Relaxed structures from a DFT study of gaseous Si(NMe2)3; name: tris(dimethylamido)silicon

They can include metastable forms and fragments. An ion may have rearranged or come apart. Learned potentials proposed many of the starting structures.

The neutral form of Si(NMe2)3 (6 C, 18 H, 3 N and 1 Si atoms, doublet), relaxed in ωB97X-D3(BJ):
28
pbc="F F F"
Si 0.683 -0.315 -0.114
C -1.633 -1.548 -1.145
N -0.557 -1.52 -0.177
C -0.428 -2.741 0.595
H -2.608 -1.708 -0.645
H -1.681 -0.591 -1.683
H -1.505 -2.359 -1.888
H 0.422 -2.663 1.291
H -0.258 -3.624 -0.05
H -1.339 -2.933 1.194
C 0.726 0.638 -2.714
N 0.408 0.888 -1.323
C -0.114 2.213 -1.063
H -0.172 0.713 -3.358
H 1.143 -0.374 -2.834
H 1.473 1.359 -3.099
H -0.306 2.338 0.012
H -1.065 2.386 -1.604
H 0.596 3 -1.381
C 1.767 1.225 1.903
N 0.659 0.406 1.454
C -0.391 0.245 2.438
H 2.537 1.288 1.118
H 2.244 0.808 2.811
H 1.44 2.256 2.141
H -0.02 -0.246 3.359
H -1.205 -0.366 2.024
H -0.814 1.225 2.735

The cation of Si(NMe2)3 (6 C, 18 H, 3 N and 1 Si atoms, charge +1, singlet), relaxed in ωB97X-D3(BJ):
28
pbc="F F F"
Si 0 0 -0.001
C -2.52 1.083 -0.097
N -1.23 0.936 0.587
C -1.129 1.692 1.84
H -2.515 0.551 -1.058
H -2.716 2.149 -0.294
H -3.336 0.685 0.527
H -1.942 1.393 2.521
H -0.172 1.493 2.341
H -1.212 2.774 1.647
C 2.017 1.778 0.549
N 1.571 0.397 0.329
C 2.643 -0.599 0.43
H 1.19 2.484 0.396
H 2.406 1.9 1.572
H 2.819 2.027 -0.165
H 2.242 -1.616 0.324
H 3.13 -0.522 1.415
H 3.401 -0.432 -0.352
C -1.571 -2.117 -0.762
N -0.341 -1.333 -0.918
C 0.56 -1.837 -1.961
H -2.174 -1.735 0.073
H -2.174 -2.078 -1.683
H -1.318 -3.167 -0.551
H 0.027 -1.88 -2.923
H 1.429 -1.177 -2.079
H 0.914 -2.85 -1.709

The anion of Si(NMe2)3 (6 C, 18 H, 3 N and 1 Si atoms, charge -1, singlet), relaxed in ωB97X-D3(BJ):
28
pbc="F F F"
Si 0.576 0.419 0.781
C -0.057 0.812 -2.012
N 0.554 1.304 -0.806
C 0.699 2.734 -0.815
H -1.094 1.196 -2.165
H 0.523 1.107 -2.916
H -0.104 -0.287 -1.986
H 1.345 3.083 -1.654
H -0.273 3.274 -0.924
H 1.158 3.065 0.131
C -2.026 -0.729 0.261
N -1.146 -0.022 1.154
C -1.865 0.721 2.151
H -1.437 -1.324 -0.453
H -2.698 -1.426 0.813
H -2.691 -0.05 -0.325
H -1.151 1.252 2.802
H -2.493 0.06 2.793
H -2.556 1.484 1.718
C 0.903 -2.348 0.953
N 1.027 -1.216 0.064
C 2.287 -1.267 -0.642
H 0.927 -3.305 0.389
H -0.049 -2.294 1.503
H 1.721 -2.399 1.712
H 2.361 -2.185 -1.263
H 3.171 -1.267 0.041
H 2.386 -0.393 -1.303
